Relaxed structures from a DFT study of Mg on Al's site at the coherent twin boundary on (111) in Al (Fm-3m)

They can include metastable forms, forms that only their symmetry keeps from distorting, and reference structures, such as a clean host or a free molecule. Many lattices were held, and may come from another functional. Learned potentials proposed many of the starting structures, and made any amorphous part.

A periodic cell with the fault and a point defect at one site (191 Al and 1 Mg atoms), relaxed in r2SCAN:
192
Lattice="8.4618 -4.8854 0 0 9.7708 0 0 0 36.9409" pbc="T T T"
Al 5.641 -3.257 2.249
Al 1.41 -0.815 2.246
Al 4.231 -0.815 2.246
Al 7.051 -0.814 2.248
Al -0.001 1.629 2.246
Al 2.821 1.628 2.246
Al 5.642 1.629 2.246
Al 1.41 4.072 2.246
Al 4.232 4.072 2.246
Al 7.052 4.072 2.248
Al 0 6.514 2.249
Al 2.821 6.513 2.248
Al 8.459 -1.627 4.55
Al 5.644 3.259 4.55
Al 2.821 8.139 4.55
Al 7.052 -4.071 4.556
Al 5.641 -1.628 4.556
Al 1.408 0.813 4.55
Al 4.234 0.813 4.55
Al 7.051 0.815 4.556
Al 2.821 3.26 4.55
Al 1.41 5.699 4.556
Al 4.231 5.699 4.556
Al 0.001 8.143 4.556
Al 2.821 -0.013 6.837
Al 1.399 2.449 6.837
Al 4.242 2.449 6.837
Al 7.047 -2.44 6.859
Al 0.006 0.003 6.867
Al 5.635 0.003 6.867
Al 8.457 0.003 6.859
Al 7.056 2.446 6.859
Al 2.821 4.879 6.867
Al 5.646 4.888 6.859
Al 1.41 7.322 6.859
Al 4.231 7.322 6.859
Al 5.641 -3.257 9.192
Al 8.43 -3.249 9.192
Al 4.24 -0.846 9.192
Al 7.045 -0.811 9.192
Mg 2.821 1.628 9.192
Al 5.673 1.637 9.192
Al 1.388 4.094 9.192
Al 4.254 4.094 9.192
Al 7.058 4.075 9.192
Al 0 6.514 9.192
Al 2.821 6.507 9.192
Al 1.402 8.925 9.192
Al 7.047 -2.44 11.525
Al 0.006 0.003 11.516
Al 2.821 -0.013 11.547
Al 5.635 0.003 11.516
Al 8.457 0.003 11.525
Al 1.399 2.449 11.547
Al 4.242 2.449 11.547
Al 7.056 2.446 11.525
Al 2.821 4.879 11.516
Al 5.646 4.888 11.525
Al 1.41 7.322 11.525
Al 4.231 7.322 11.525
Al 7.052 -4.071 13.827
Al 5.641 -1.628 13.827
Al 8.459 -1.627 13.834
Al 1.408 0.813 13.833
Al 4.234 0.813 13.833
Al 7.051 0.815 13.827
Al 2.821 3.26 13.833
Al 5.644 3.259 13.834
Al 1.41 5.699 13.827
Al 4.231 5.699 13.827
Al 0.001 8.143 13.827
Al 2.821 8.139 13.834
Al 5.641 -3.257 16.135
Al 1.41 -0.815 16.137
Al 4.231 -0.815 16.137
Al 7.051 -0.814 16.136
Al -0.001 1.629 16.137
Al 2.821 1.628 16.137
Al 5.642 1.629 16.137
Al 1.41 4.072 16.137
Al 4.232 4.072 16.137
Al 7.052 4.072 16.136
Al 0 6.514 16.135
Al 2.821 6.513 16.136
Al 4.231 -2.443 18.438
Al 7.051 -2.443 18.438
Al 0.001 0 18.438
Al 2.821 0 18.438
Al 5.641 0 18.438
Al 1.41 2.443 18.438
Al 4.231 2.443 18.438
Al 7.052 2.443 18.438
Al 0 4.885 18.438
Al 2.821 4.885 18.438
Al 5.641 4.885 18.438
Al 1.41 7.328 18.438
Al 7.052 -4.071 20.739
Al 2.821 -1.628 20.738
Al 5.641 -1.628 20.739
Al 1.411 0.814 20.74
Al 4.23 0.814 20.74
Al 7.051 0.814 20.739
Al 0 3.257 20.738
Al 2.821 3.256 20.74
Al 5.641 3.257 20.738
Al 1.411 5.699 20.739
Al 4.231 5.699 20.739
Al 0 8.143 20.739
Al 5.641 -3.257 23.043
Al 1.411 -0.813 23.044
Al 4.23 -0.813 23.044
Al 7.051 -0.814 23.044
Al 0.001 1.629 23.044
Al 2.821 1.628 23.044
Al 5.64 1.629 23.044
Al 1.411 4.07 23.044
Al 4.23 4.07 23.044
Al 7.052 4.071 23.044
Al 0 6.514 23.043
Al 2.821 6.514 23.044
Al 4.231 -2.443 25.342
Al 7.052 -2.442 25.342
Al 0.001 0 25.342
Al 2.821 0.001 25.343
Al 5.64 0 25.342
Al 1.411 2.442 25.343
Al 4.23 2.442 25.343
Al 7.051 2.443 25.342
Al 0 4.885 25.342
Al 2.821 4.885 25.342
Al 5.641 4.885 25.342
Al 1.411 7.328 25.342
Al 7.052 -4.071 27.662
Al 2.821 -1.628 27.662
Al 5.641 -1.628 27.662
Al 1.411 0.814 27.662
Al 4.23 0.814 27.662
Al 7.051 0.814 27.662
Al 0.001 3.257 27.662
Al 2.821 3.256 27.662
Al 5.641 3.257 27.662
Al 1.411 5.699 27.662
Al 4.231 5.699 27.662
Al 0 8.143 27.662
Al 4.231 -2.443 29.982
Al 7.052 -2.442 29.982
Al 0.001 0 29.982
Al 2.821 0.001 29.982
Al 5.64 0 29.982
Al 1.411 2.442 29.982
Al 4.23 2.442 29.982
Al 7.051 2.443 29.982
Al 0 4.885 29.982
Al 2.821 4.885 29.982
Al 5.641 4.885 29.982
Al 1.411 7.328 29.982
Al 5.641 -3.257 32.281
Al 1.411 -0.813 32.281
Al 4.23 -0.813 32.281
Al 7.051 -0.814 32.281
Al 0.001 1.629 32.281
Al 2.821 1.628 32.281
Al 5.64 1.629 32.281
Al 1.411 4.07 32.281
Al 4.23 4.07 32.281
Al 7.052 4.071 32.281
Al 0 6.514 32.281
Al 2.821 6.514 32.281
Al 7.052 -4.071 34.586
Al 2.821 -1.628 34.586
Al 5.641 -1.628 34.586
Al 1.411 0.814 34.584
Al 4.23 0.814 34.584
Al 7.051 0.814 34.586
Al 0 3.257 34.586
Al 2.821 3.256 34.584
Al 5.641 3.257 34.586
Al 1.411 5.699 34.586
Al 4.231 5.699 34.586
Al 0 8.143 34.586
Al 4.231 -2.443 36.887
Al 7.051 -2.443 36.887
Al 0.001 0 36.886
Al 2.821 0 36.886
Al 5.641 0 36.886
Al 1.41 2.443 36.886
Al 4.231 2.443 36.886
Al 7.052 2.443 36.887
Al 0 4.885 36.887
Al 2.821 4.885 36.886
Al 5.641 4.885 36.887
Al 1.41 7.328 36.887

A periodic cell with the fault and a point defect at one site (191 Al and 1 Mg atoms), relaxed in r2SCAN:
192
Lattice="8.4618 -4.8854 0 0 9.7708 0 0 0 36.9409" pbc="T T T"
Al 5.64 -3.256 2.245
Al 1.413 -0.816 2.244
Al 4.231 -0.815 2.247
Al 7.052 -0.814 2.247
Al 0 1.631 2.244
Al 2.822 1.629 2.245
Al 5.641 1.629 2.247
Al 1.41 4.071 2.247
Al 4.231 4.071 2.247
Al 7.049 4.07 2.244
Al 0 6.512 2.245
Al 2.821 6.514 2.247
Al 7.039 -4.064 4.542
Al 1.422 0.821 4.542
Al 0 8.129 4.542
Al 2.819 -1.627 4.561
Al 5.637 -1.626 4.556
Al 4.236 0.817 4.556
Al 7.051 0.809 4.556
Al 0 3.255 4.561
Al 2.825 3.26 4.556
Al 5.643 3.258 4.561
Al 1.411 5.694 4.556
Al 4.226 5.702 4.556
Al 4.232 -2.443 6.868
Al 7.038 -2.418 6.869
Mg 0 0 6.889
Al 2.849 -0.001 6.869
Al 5.641 0 6.869
Al 4.23 2.442 6.868
Al 7.037 2.419 6.869
Al 1.424 2.467 6.869
Al 0 4.886 6.868
Al 2.821 4.885 6.869
Al 5.613 4.885 6.869
Al 1.425 7.304 6.869
Al 5.644 -3.259 9.199
Al 1.429 -0.825 9.226
Al 4.238 -0.817 9.203
Al 7.051 -0.807 9.203
Al 2.818 1.627 9.199
Al 5.635 1.624 9.203
Al 0 1.65 9.226
Al 1.411 4.079 9.203
Al 4.224 4.068 9.203
Al 7.032 4.06 9.226
Al 0 6.517 9.199
Al 2.827 6.51 9.203
Al 4.232 -2.443 11.525
Al 7.048 -2.441 11.528
Al 0 0 11.537
Al 2.824 0.002 11.528
Al 5.641 0 11.53
Al 1.413 2.445 11.528
Al 4.23 2.442 11.525
Al 7.051 2.439 11.528
Al 0 4.887 11.525
Al 2.821 4.885 11.53
Al 5.638 4.887 11.528
Al 1.41 7.325 11.528
Al 7.049 -4.07 13.83
Al 2.821 -1.628 13.828
Al 5.64 -1.628 13.829
Al 1.412 0.815 13.83
Al 4.232 0.815 13.829
Al 7.052 0.813 13.829
Al 0 3.257 13.828
Al 2.822 3.258 13.829
Al 5.641 3.257 13.828
Al 1.41 5.698 13.829
Al 4.23 5.7 13.829
Al 0 8.14 13.83
Al 5.641 -3.257 16.133
Al 1.41 -0.814 16.132
Al 4.23 -0.814 16.133
Al 7.052 -0.815 16.133
Al 0 1.628 16.132
Al 2.821 1.628 16.133
Al 5.642 1.629 16.133
Al 1.41 4.07 16.133
Al 4.232 4.071 16.133
Al 7.052 4.071 16.132
Al 0 6.514 16.133
Al 2.82 6.515 16.133
Al 4.231 -2.443 18.434
Al 7.052 -2.443 18.435
Al 0 0 18.435
Al 2.82 0 18.435
Al 5.641 0 18.434
Al 1.41 2.442 18.435
Al 4.231 2.443 18.434
Al 7.052 2.443 18.435
Al 0 4.885 18.434
Al 2.821 4.885 18.434
Al 5.642 4.886 18.435
Al 1.41 7.329 18.435
Al 7.052 -4.072 20.736
Al 2.82 -1.628 20.736
Al 5.642 -1.629 20.736
Al 1.41 0.814 20.736
Al 4.23 0.814 20.736
Al 7.052 0.815 20.736
Al 0 3.256 20.736
Al 2.82 3.256 20.736
Al 5.642 3.257 20.736
Al 1.41 5.7 20.736
Al 4.232 5.699 20.736
Al 0 8.143 20.736
Al 5.642 -3.257 23.04
Al 1.41 -0.814 23.04
Al 4.231 -0.814 23.04
Al 7.052 -0.815 23.04
Al 0 1.628 23.04
Al 2.82 1.628 23.04
Al 5.641 1.629 23.04
Al 1.41 4.071 23.04
Al 4.231 4.071 23.04
Al 7.052 4.071 23.04
Al 0 6.515 23.04
Al 2.82 6.514 23.04
Al 4.23 -2.442 25.339
Al 7.052 -2.444 25.339
Al 0 0 25.339
Al 2.82 0 25.339
Al 5.641 0 25.34
Al 1.41 2.442 25.339
Al 4.231 2.443 25.339
Al 7.052 2.443 25.339
Al 0 4.885 25.339
Al 2.821 4.885 25.34
Al 5.642 4.886 25.339
Al 1.41 7.329 25.339
Al 7.052 -4.071 27.659
Al 2.82 -1.628 27.659
Al 5.641 -1.629 27.659
Al 1.41 0.814 27.659
Al 4.231 0.815 27.659
Al 7.052 0.814 27.659
Al 0 3.256 27.659
Al 2.821 3.257 27.659
Al 5.642 3.257 27.659
Al 1.41 5.7 27.659
Al 4.231 5.7 27.659
Al 0 8.143 27.659
Al 4.231 -2.443 29.979
Al 7.052 -2.443 29.979
Al 0 0 29.979
Al 2.82 0 29.979
Al 5.641 0 29.979
Al 1.41 2.442 29.979
Al 4.231 2.443 29.979
Al 7.052 2.443 29.979
Al 0 4.885 29.979
Al 2.821 4.885 29.979
Al 5.642 4.885 29.979
Al 1.41 7.329 29.979
Al 5.641 -3.257 32.278
Al 1.41 -0.814 32.278
Al 4.23 -0.814 32.278
Al 7.052 -0.815 32.278
Al 0 1.628 32.278
Al 2.821 1.629 32.278
Al 5.642 1.629 32.278
Al 1.41 4.071 32.278
Al 4.231 4.071 32.278
Al 7.052 4.071 32.278
Al 0 6.514 32.278
Al 2.82 6.514 32.278
Al 7.051 -4.071 34.583
Al 2.82 -1.628 34.583
Al 5.641 -1.629 34.582
Al 1.41 0.814 34.583
Al 4.231 0.814 34.582
Al 7.052 0.814 34.582
Al 0 3.256 34.583
Al 2.821 3.257 34.582
Al 5.642 3.257 34.583
Al 1.41 5.7 34.582
Al 4.231 5.7 34.582
Al 0 8.142 34.583
Al 4.23 -2.442 36.884
Al 7.05 -2.442 36.883
Al 0 0 36.883
Al 2.822 0.001 36.883
Al 5.641 0 36.885
Al 1.411 2.443 36.883
Al 4.231 2.443 36.884
Al 7.052 2.441 36.883
Al 0 4.885 36.884
Al 2.821 4.885 36.885
Al 5.64 4.886 36.883
Al 1.41 7.327 36.883

A periodic cell with the fault and a point defect at one site (191 Al and 1 Mg atoms), relaxed in r2SCAN:
192
Lattice="8.4618 -4.8854 0 0 9.7708 0 0 0 36.9409" pbc="T T T"
Al 8.448 -3.249 2.231
Al 7.048 -0.811 2.249
Al 2.834 1.636 2.231
Al 5.646 1.629 2.249
Al 8.46 1.624 2.249
Al 4.234 4.074 2.249
Al 2.822 6.51 2.249
Al 5.637 6.515 2.249
Al 1.41 8.941 2.231
Al 4.231 -0.814 2.253
Al 1.41 4.071 2.253
Al 7.052 4.071 2.253
Al 5.641 -1.628 4.568
Al 8.448 -1.605 4.568
Mg 1.41 0.814 4.564
Al 4.258 0.814 4.568
Al 7.051 0.814 4.568
Al 8.448 3.234 4.568
Al 2.834 3.28 4.568
Al 5.641 3.257 4.568
Al 1.41 5.7 4.568
Al 4.231 5.7 4.568
Al 7.024 5.699 4.568
Al 2.834 8.119 4.568
Al 7.053 -2.444 6.877
Al 2.833 -0.007 6.899
Al 5.645 -0.001 6.881
Al 8.461 0.004 6.881
Al 4.229 2.442 6.877
Al 7.049 2.44 6.881
Al 1.41 2.457 6.899
Al 2.822 4.889 6.881
Al 5.637 4.884 6.881
Al 8.449 4.878 6.899
Al 1.41 7.33 6.877
Al 4.234 7.325 6.881
Al 8.461 -3.256 9.208
Al 4.232 -0.815 9.207
Al 7.052 -0.814 9.204
Al 2.822 1.629 9.208
Al 5.641 1.628 9.204
Al 8.461 1.629 9.204
Al 1.41 4.073 9.207
Al 4.23 4.072 9.204
Al 7.05 4.07 9.207
Al 2.821 6.514 9.204
Al 5.641 6.513 9.204
Al 1.41 8.955 9.208
Al 4.231 -2.443 11.526
Al 7.051 -2.442 11.527
Al 2.821 0 11.527
Al 5.641 0 11.526
Al 1.41 2.444 11.527
Al 4.232 2.443 11.527
Al 7.051 2.443 11.526
Al 0 4.886 11.526
Al 2.82 4.886 11.526
Al 5.641 4.885 11.526
Al 8.461 4.885 11.527
Al 1.41 7.327 11.527
Al 7.052 -4.071 13.825
Al 2.821 -1.628 13.825
Al 5.641 -1.629 13.825
Al 1.41 0.814 13.825
Al 4.231 0.814 13.825
Al 7.051 0.814 13.825
Al 0 3.257 13.825
Al 2.82 3.257 13.825
Al 5.641 3.257 13.825
Al 1.41 5.7 13.825
Al 4.231 5.7 13.825
Al 0 8.142 13.825
Al 5.641 -3.257 16.129
Al 1.41 -0.813 16.13
Al 4.231 -0.814 16.13
Al 7.052 -0.814 16.129
Al 0.001 1.628 16.13
Al 2.82 1.628 16.13
Al 5.641 1.628 16.129
Al 1.41 4.071 16.13
Al 4.231 4.071 16.129
Al 7.052 4.071 16.13
Al 0 6.514 16.129
Al 2.821 6.514 16.129
Al 4.231 -2.442 18.431
Al 7.052 -2.443 18.431
Al 0 0 18.431
Al 2.82 0 18.431
Al 5.641 0 18.431
Al 1.41 2.443 18.431
Al 4.23 2.442 18.431
Al 7.052 2.443 18.431
Al 0 4.885 18.431
Al 2.82 4.885 18.431
Al 5.642 4.885 18.431
Al 1.41 7.329 18.431
Al 7.052 -4.071 20.733
Al 2.82 -1.628 20.733
Al 5.641 -1.628 20.733
Al 1.41 0.814 20.734
Al 4.23 0.814 20.733
Al 7.051 0.814 20.733
Al 0 3.256 20.733
Al 2.82 3.256 20.733
Al 5.641 3.257 20.733
Al 1.41 5.7 20.733
Al 4.231 5.7 20.733
Al 0 8.143 20.733
Al 5.641 -3.257 23.038
Al 1.41 -0.814 23.038
Al 4.231 -0.814 23.037
Al 7.052 -0.814 23.038
Al 0.001 1.628 23.038
Al 2.82 1.628 23.038
Al 5.641 1.629 23.038
Al 1.41 4.071 23.037
Al 4.231 4.071 23.038
Al 7.052 4.071 23.037
Al 0 6.514 23.038
Al 2.82 6.514 23.038
Al 4.231 -2.443 25.338
Al 7.052 -2.443 25.338
Al 0 0 25.338
Al 2.82 0 25.338
Al 5.641 0 25.338
Al 1.41 2.443 25.338
Al 4.23 2.442 25.338
Al 7.051 2.443 25.338
Al 0 4.885 25.338
Al 2.82 4.885 25.338
Al 5.641 4.885 25.338
Al 1.41 7.329 25.338
Al 7.052 -4.071 27.657
Al 2.82 -1.628 27.657
Al 5.641 -1.629 27.657
Al 1.41 0.814 27.658
Al 4.23 0.814 27.657
Al 7.051 0.814 27.657
Al 0 3.257 27.657
Al 2.82 3.257 27.657
Al 5.641 3.257 27.657
Al 1.41 5.7 27.657
Al 4.231 5.7 27.657
Al 0 8.143 27.657
Al 4.231 -2.442 29.978
Al 7.051 -2.443 29.978
Al 0 0 29.977
Al 2.82 0 29.977
Al 5.641 0 29.978
Al 1.41 2.442 29.977
Al 4.231 2.443 29.978
Al 7.052 2.443 29.978
Al 0 4.885 29.978
Al 2.82 4.885 29.978
Al 5.642 4.885 29.978
Al 1.41 7.328 29.978
Al 5.641 -3.257 32.277
Al 1.41 -0.815 32.277
Al 4.231 -0.814 32.277
Al 7.051 -0.814 32.277
Al 0 1.629 32.277
Al 2.821 1.629 32.277
Al 5.641 1.629 32.277
Al 1.41 4.071 32.277
Al 4.231 4.071 32.277
Al 7.052 4.071 32.277
Al 0 6.514 32.277
Al 2.821 6.514 32.277
Al 7.05 -4.07 34.581
Al 5.641 -1.628 34.582
Al 8.461 -1.628 34.581
Al 1.41 0.814 34.58
Al 4.232 0.815 34.581
Al 7.051 0.814 34.581
Al 2.822 3.257 34.581
Al 5.642 3.257 34.582
Al 1.41 5.699 34.582
Al 4.231 5.7 34.581
Al 0 8.141 34.581
Al 2.82 8.141 34.581
Al 4.231 -2.443 36.885
Al 7.049 -2.441 36.882
Al 2.823 -0.002 36.881
Al 5.642 0 36.885
Al 1.41 2.446 36.881
Al 4.233 2.444 36.882
Al 7.051 2.442 36.885
Al 0 4.886 36.885
Al 2.821 4.886 36.885
Al 5.641 4.885 36.885
Al 8.459 4.884 36.881
Al 1.41 7.325 36.882

A periodic cell with the fault and a point defect at one site (191 Al and 1 Mg atoms), relaxed in r2SCAN:
192
Lattice="8.4618 -4.8854 0 0 9.7708 0 0 0 36.9409" pbc="T T T"
Al 5.641 -3.257 2.26
Al 8.434 -3.257 2.26
Al 4.245 -0.838 2.26
Al 7.052 -0.814 2.26
Mg 2.821 1.628 2.261
Al 5.669 1.629 2.26
Al 1.396 4.095 2.26
Al 4.245 4.095 2.26
Al 7.051 4.071 2.26
Al 0 6.514 2.26
Al 2.821 6.514 2.26
Al 1.397 8.932 2.26
Al 2.821 -1.628 4.575
Al 5.644 -1.632 4.578
Al 1.396 0.806 4.596
Al 4.245 0.806 4.596
Al 7.056 0.813 4.578
Al 0 3.257 4.575
Al 2.821 3.273 4.596
Al 5.641 3.257 4.575
Al 8.459 3.254 4.578
Al 1.409 5.704 4.578
Al 4.232 5.704 4.578
Al 7.047 5.699 4.578
Al 4.231 -2.443 6.881
Al 7.051 -2.443 6.881
Al 2.821 -0.003 6.886
Al 5.643 -0.001 6.884
Al 1.408 2.444 6.886
Al 4.234 2.444 6.886
Al 7.052 2.443 6.881
Al 0 4.886 6.881
Al 2.821 4.888 6.884
Al 5.641 4.886 6.881
Al 8.46 4.884 6.884
Al 1.41 7.328 6.881
Al 5.641 -3.257 9.204
Al 1.41 -0.815 9.204
Al 4.231 -0.815 9.204
Al 7.053 -0.815 9.204
Al -0.001 1.628 9.204
Al 2.821 1.628 9.206
Al 5.642 1.628 9.204
Al 1.41 4.072 9.204
Al 4.231 4.072 9.204
Al 7.05 4.07 9.204
Al 0 6.514 9.204
Al 2.821 6.515 9.204
Al 4.231 -2.443 11.523
Al 7.051 -2.443 11.523
Al 0 0 11.524
Al 2.821 0 11.523
Al 5.641 0 11.524
Al 1.41 2.443 11.523
Al 4.231 2.443 11.523
Al 7.051 2.443 11.523
Al 0 4.885 11.523
Al 2.821 4.886 11.524
Al 5.641 4.885 11.523
Al 1.41 7.328 11.523
Al 7.052 -4.071 13.823
Al 2.821 -1.628 13.823
Al 5.641 -1.628 13.823
Al 1.411 0.815 13.823
Al 4.23 0.815 13.823
Al 7.051 0.814 13.823
Al 0 3.257 13.823
Al 2.821 3.256 13.823
Al 5.641 3.257 13.823
Al 1.411 5.699 13.823
Al 4.231 5.699 13.823
Al 0 8.143 13.823
Al 5.641 -3.257 16.127
Al 1.411 -0.814 16.127
Al 4.231 -0.814 16.127
Al 7.051 -0.814 16.127
Al 0.001 1.629 16.127
Al 2.821 1.628 16.127
Al 5.641 1.629 16.127
Al 1.41 4.071 16.127
Al 4.231 4.071 16.127
Al 7.052 4.071 16.127
Al 0 6.514 16.127
Al 2.821 6.514 16.127
Al 4.231 -2.443 18.429
Al 7.052 -2.443 18.429
Al 0 0 18.429
Al 2.821 0 18.429
Al 5.641 0 18.429
Al 1.411 2.443 18.429
Al 4.231 2.443 18.429
Al 7.051 2.443 18.429
Al 0 4.885 18.429
Al 2.821 4.885 18.429
Al 5.641 4.885 18.429
Al 1.411 7.328 18.429
Al 7.052 -4.071 20.731
Al 2.821 -1.628 20.731
Al 5.641 -1.628 20.731
Al 1.411 0.815 20.731
Al 4.23 0.815 20.731
Al 7.051 0.814 20.731
Al 0 3.257 20.731
Al 2.821 3.256 20.731
Al 5.641 3.257 20.731
Al 1.411 5.699 20.731
Al 4.231 5.699 20.731
Al 0 8.143 20.731
Al 5.641 -3.257 23.036
Al 1.411 -0.814 23.036
Al 4.23 -0.814 23.036
Al 7.051 -0.814 23.036
Al 0.001 1.629 23.036
Al 2.821 1.628 23.035
Al 5.641 1.629 23.036
Al 1.411 4.071 23.036
Al 4.231 4.071 23.036
Al 7.052 4.071 23.036
Al 0 6.514 23.036
Al 2.821 6.514 23.036
Al 4.231 -2.442 25.336
Al 7.052 -2.443 25.336
Al 0.001 0 25.336
Al 2.821 0 25.335
Al 5.641 0 25.336
Al 1.411 2.443 25.335
Al 4.231 2.443 25.335
Al 7.051 2.443 25.336
Al 0 4.885 25.336
Al 2.821 4.885 25.336
Al 5.641 4.885 25.336
Al 1.411 7.328 25.336
Al 7.052 -4.071 27.656
Al 2.821 -1.628 27.656
Al 5.641 -1.628 27.656
Al 1.411 0.815 27.655
Al 4.23 0.815 27.655
Al 7.051 0.814 27.656
Al 0 3.257 27.656
Al 2.821 3.256 27.655
Al 5.641 3.257 27.656
Al 1.41 5.699 27.656
Al 4.231 5.699 27.656
Al 0 8.143 27.656
Al 4.231 -2.443 29.975
Al 7.052 -2.443 29.975
Al 0 0 29.976
Al 2.821 0 29.975
Al 5.641 0 29.976
Al 1.41 2.443 29.975
Al 4.231 2.443 29.975
Al 7.051 2.443 29.975
Al 0 4.885 29.975
Al 2.821 4.885 29.976
Al 5.641 4.885 29.975
Al 1.41 7.328 29.975
Al 5.641 -3.257 32.275
Al 8.461 -3.256 32.274
Al 4.231 -0.815 32.274
Al 7.051 -0.814 32.275
Al 2.821 1.628 32.273
Al 5.642 1.629 32.274
Al 1.409 4.072 32.274
Al 4.232 4.072 32.274
Al 7.052 4.071 32.275
Al 0 6.514 32.275
Al 2.821 6.513 32.275
Al 1.41 8.955 32.274
Al 7.051 -4.071 34.581
Al 5.641 -1.629 34.581
Al 8.459 -1.627 34.579
Al 1.408 0.813 34.577
Al 4.234 0.813 34.577
Al 7.052 0.814 34.581
Al 2.821 3.26 34.577
Al 5.644 3.258 34.579
Al 1.41 5.7 34.581
Al 4.231 5.7 34.581
Al 0 8.142 34.581
Al 2.821 8.139 34.579
Al 7.047 -2.441 36.886
Al 0 0 36.889
Al 2.821 -0.016 36.868
Al 5.641 0 36.889
Al 8.458 0.003 36.886
Al 7.056 2.444 36.886
Al 1.396 2.451 36.868
Al 4.245 2.451 36.868
Al 2.821 4.885 36.889
Al 5.645 4.889 36.886
Al 1.409 7.323 36.886
Al 4.232 7.323 36.886

A periodic cell with the fault and a point defect at one site (191 Al and 1 Mg atoms), relaxed in r2SCAN:
192
Lattice="8.4618 -4.8854 0 0 9.7708 0 0 0 36.9409" pbc="T T T"
Al 5.642 -3.257 2.268
Al 1.424 -0.822 2.289
Al 4.235 -0.816 2.271
Al 7.05 -0.81 2.271
Al 0 1.644 2.289
Al 2.82 1.628 2.268
Al 5.638 1.625 2.271
Al 1.411 4.076 2.271
Al 4.226 4.07 2.271
Al 7.038 4.063 2.289
Al 0 6.514 2.268
Al 2.824 6.511 2.271
Al 7.049 -4.07 4.583
Al 2.823 -1.63 4.581
Al 5.641 -1.628 4.579
Al 1.413 0.816 4.583
Al 4.231 0.814 4.579
Al 7.051 0.814 4.579
Al 0 3.26 4.581
Al 2.82 3.257 4.579
Al 5.639 3.256 4.581
Al 1.411 5.7 4.579
Al 4.231 5.699 4.579
Al 0 8.139 4.583
Al 4.231 -2.443 6.881
Al 7.052 -2.442 6.881
Al 0 0 6.883
Al 2.821 -0.001 6.881
Al 5.641 0 6.88
Al 1.41 2.444 6.881
Al 4.23 2.442 6.881
Al 7.05 2.442 6.881
Al 0 4.886 6.881
Al 2.821 4.885 6.88
Al 5.64 4.885 6.881
Al 1.411 7.328 6.881
Al 5.641 -3.257 9.201
Al 1.411 -0.814 9.201
Al 4.231 -0.814 9.201
Al 7.052 -0.814 9.201
Al 0 1.629 9.201
Al 2.82 1.628 9.201
Al 5.641 1.629 9.201
Al 1.41 4.071 9.201
Al 4.231 4.071 9.201
Al 7.051 4.071 9.201
Al 0 6.514 9.201
Al 2.821 6.514 9.201
Al 4.231 -2.443 11.52
Al 7.052 -2.443 11.52
Al 0 0 11.522
Al 2.82 0 11.52
Al 5.641 0 11.521
Al 1.41 2.442 11.52
Al 4.231 2.443 11.52
Al 7.052 2.443 11.52
Al 0 4.885 11.52
Al 2.821 4.885 11.521
Al 5.642 4.885 11.52
Al 1.41 7.328 11.52
Al 7.052 -4.071 13.821
Al 2.82 -1.628 13.82
Al 5.641 -1.629 13.82
Al 1.41 0.814 13.821
Al 4.231 0.814 13.82
Al 7.052 0.815 13.82
Al 0 3.257 13.82
Al 2.82 3.257 13.82
Al 5.642 3.257 13.82
Al 1.41 5.7 13.82
Al 4.231 5.7 13.82
Al 0 8.143 13.821
Al 5.642 -3.257 16.125
Al 1.41 -0.814 16.125
Al 4.231 -0.814 16.125
Al 7.052 -0.814 16.125
Al 0 1.628 16.125
Al 2.82 1.628 16.125
Al 5.641 1.629 16.125
Al 1.41 4.071 16.125
Al 4.231 4.071 16.125
Al 7.052 4.071 16.125
Al 0 6.514 16.125
Al 2.821 6.514 16.125
Al 4.231 -2.443 18.427
Al 7.052 -2.443 18.427
Al 0 0 18.427
Al 2.82 0 18.427
Al 5.641 0 18.427
Al 1.41 2.442 18.427
Al 4.231 2.443 18.427
Al 7.052 2.443 18.427
Al 0 4.885 18.427
Al 2.821 4.885 18.427
Al 5.642 4.885 18.427
Al 1.41 7.329 18.427
Al 7.052 -4.071 20.729
Al 2.82 -1.628 20.729
Al 5.641 -1.629 20.729
Al 1.41 0.814 20.729
Al 4.231 0.814 20.729
Al 7.052 0.814 20.729
Al 0 3.256 20.729
Al 2.821 3.257 20.729
Al 5.642 3.257 20.729
Al 1.41 5.7 20.729
Al 4.231 5.7 20.729
Al 0 8.143 20.729
Al 5.642 -3.257 23.033
Al 1.41 -0.814 23.033
Al 4.231 -0.814 23.034
Al 7.052 -0.815 23.034
Al 0 1.628 23.033
Al 2.82 1.628 23.033
Al 5.641 1.629 23.034
Al 1.41 4.071 23.034
Al 4.231 4.071 23.034
Al 7.052 4.071 23.033
Al 0 6.514 23.033
Al 2.82 6.514 23.034
Al 4.231 -2.443 25.334
Al 7.052 -2.443 25.333
Al 0 0 25.332
Al 2.82 0 25.333
Al 5.641 0 25.333
Al 1.41 2.442 25.333
Al 4.231 2.443 25.334
Al 7.052 2.443 25.333
Al 0 4.886 25.334
Al 2.821 4.885 25.333
Al 5.642 4.885 25.333
Al 1.41 7.328 25.333
Al 7.051 -4.071 27.653
Al 2.82 -1.628 27.653
Al 5.641 -1.629 27.653
Al 1.411 0.814 27.653
Al 4.231 0.814 27.653
Al 7.052 0.814 27.653
Al 0 3.257 27.653
Al 2.821 3.257 27.653
Al 5.641 3.257 27.653
Al 1.41 5.7 27.653
Al 4.231 5.7 27.653
Al 0 8.142 27.653
Al 4.23 -2.442 29.973
Al 7.05 -2.442 29.973
Al 0 0 29.971
Al 2.821 0.001 29.973
Al 5.641 0 29.973
Al 1.411 2.443 29.973
Al 4.231 2.443 29.973
Al 7.052 2.442 29.973
Al 0 4.885 29.973
Al 2.821 4.885 29.973
Al 5.64 4.886 29.973
Al 1.41 7.327 29.973
Al 5.639 -3.256 32.272
Al 1.413 -0.816 32.271
Al 4.231 -0.814 32.275
Al 7.051 -0.814 32.275
Al 0 1.631 32.271
Al 2.823 1.63 32.272
Al 5.641 1.628 32.275
Al 1.411 4.071 32.275
Al 4.231 4.071 32.275
Al 7.049 4.07 32.271
Al 0 6.511 32.272
Al 2.82 6.514 32.275
Al 7.038 -4.063 34.565
Al 2.82 -1.628 34.586
Al 5.638 -1.625 34.583
Al 1.424 0.822 34.565
Al 4.235 0.816 34.583
Al 7.05 0.81 34.583
Al 0 3.256 34.586
Al 2.824 3.26 34.583
Al 5.642 3.257 34.586
Al 1.411 5.695 34.583
Al 4.226 5.701 34.583
Al 0 8.127 34.565
Al 4.231 -2.443 36.897
Al 7.038 -2.419 36.897
Mg 0 0 36.897
Al 2.848 0 36.897
Al 5.641 0 36.897
Al 4.231 2.443 36.897
Al 7.038 2.419 36.897
Al 1.424 2.466 36.897
Al 0 4.885 36.897
Al 2.821 4.885 36.897
Al 5.614 4.885 36.897
Al 1.424 7.305 36.897
